Relaxed structures from a DFT study of Mn at the Σ3 (111)[1-10] symmetric tilt grain boundary in bcc Mo

They can include metastable forms and reference structures, such as a clean host or a free molecule. Learned potentials proposed many of the starting structures, and made any amorphous part.

A slab (MnMo119, net moment 4 μB), relaxed in r2SCAN with the first 20 atoms held:
120
Lattice="8.9117 0 0 4.4559 7.7178 0 0 0 39.11" pbc="T T F"
Mo 5.629 3.098 18.113
Mo 10.085 3.098 18.113
Mo 7.857 6.957 18.113
Mo 12.313 6.957 18.113
Mo 1.177 0.522 18.783
Mo 5.633 0.522 18.783
Mo 3.405 4.381 18.783
Mo 7.861 4.381 18.783
Mo 3.335 1.945 20.019
Mo 7.791 1.945 20.019
Mo 5.563 5.804 20.019
Mo 10.019 5.804 20.019
Mo 1.04 0.786 21.205
Mo 5.496 0.786 21.205
Mo 3.268 4.644 21.205
Mo 7.724 4.644 21.205
Mo 5.498 3.351 21.928
Mo 9.954 3.351 21.928
Mo 7.726 7.21 21.928
Mo 12.182 7.21 21.928
Mn 3.404 4.375 5.494
Mo 3.405 1.763 6.473
Mo 7.861 1.802 6.465
Mo 5.666 5.681 6.472
Mo 10.055 5.681 6.472
Mo 5.617 3.1 7.19
Mo 10.104 3.1 7.19
Mo 7.861 6.949 7.238
Mo 12.317 6.932 7.19
Mo 1.169 0.52 7.955
Mo 5.641 0.52 7.955
Mo 7.861 4.365 7.955
Mo 3.405 4.375 8.082
Mo 7.861 1.804 8.933
Mo 3.405 1.808 8.95
Mo 5.63 5.661 8.95
Mo 10.092 5.661 8.951
Mo 5.649 3.08 9.866
Mo 10.072 3.08 9.866
Mo 7.861 6.949 9.861
Mo 12.317 6.968 9.866
Mo 1.177 0.518 10.787
Mo 5.634 0.518 10.787
Mo 3.405 4.377 10.796
Mo 7.861 4.377 10.787
Mo 3.405 1.806 11.696
Mo 7.861 1.805 11.702
Mo 5.632 5.663 11.695
Mo 10.09 5.663 11.695
Mo 5.634 3.088 12.608
Mo 10.089 3.088 12.608
Mo 7.862 6.948 12.619
Mo 12.317 6.949 12.608
Mo 1.179 0.514 13.517
Mo 5.633 0.514 13.517
Mo 3.406 4.375 13.521
Mo 7.862 4.376 13.517
Mo 3.406 1.801 14.422
Mo 7.862 1.801 14.422
Mo 5.634 5.658 14.422
Mo 10.091 5.659 14.423
Mo 5.635 3.088 15.331
Mo 10.09 3.088 15.332
Mo 7.862 6.948 15.328
Mo 12.319 6.95 15.332
Mo 1.177 0.523 16.221
Mo 5.63 0.523 16.222
Mo 3.404 4.383 16.222
Mo 7.859 4.384 16.222
Mo 3.407 1.801 17.159
Mo 7.862 1.802 17.163
Mo 5.635 5.66 17.158
Mo 10.091 5.66 17.158
Mo 3.264 2.073 22.866
Mo 7.723 2.073 22.866
Mo 5.494 5.935 22.867
Mo 9.949 5.933 22.87
Mo 1.041 0.781 23.799
Mo 5.497 0.779 23.795
Mo 3.268 4.641 23.795
Mo 7.727 4.641 23.795
Mo 5.493 3.359 24.674
Mo 9.949 3.356 24.684
Mo 7.719 7.219 24.684
Mo 12.18 7.22 24.684
Mo 3.277 2.077 25.585
Mo 7.711 2.077 25.585
Mo 5.494 5.917 25.586
Mo 9.95 5.929 25.586
Mo 1.039 0.784 26.504
Mo 5.495 0.785 26.496
Mo 3.267 4.643 26.496
Mo 7.722 4.643 26.496
Mo 5.495 3.357 27.446
Mo 9.951 3.359 27.399
Mo 7.723 7.216 27.399
Mo 12.178 7.216 27.399
Mo 3.28 2.08 28.336
Mo 7.709 2.08 28.336
Mo 5.494 5.915 28.336
Mo 9.95 5.931 28.333
Mo 1.039 0.784 29.228
Mo 5.495 0.774 29.262
Mo 3.257 4.648 29.261
Mo 7.732 4.648 29.261
Mo 9.95 3.327 30.154
Mo 7.697 7.231 30.153
Mo 12.204 7.231 30.153
Mo 5.495 3.357 30.289
Mo 3.286 2.079 31.066
Mo 7.704 2.079 31.066
Mo 5.495 5.912 31.067
Mo 9.95 5.931 31.075
Mo 5.495 0.724 31.836
Mo 3.213 4.672 31.832
Mo 7.776 4.672 31.833
Mo 1.039 0.787 31.867
Mo 9.951 3.302 32.606
Mo 7.678 7.238 32.605
Mo 12.224 7.238 32.604
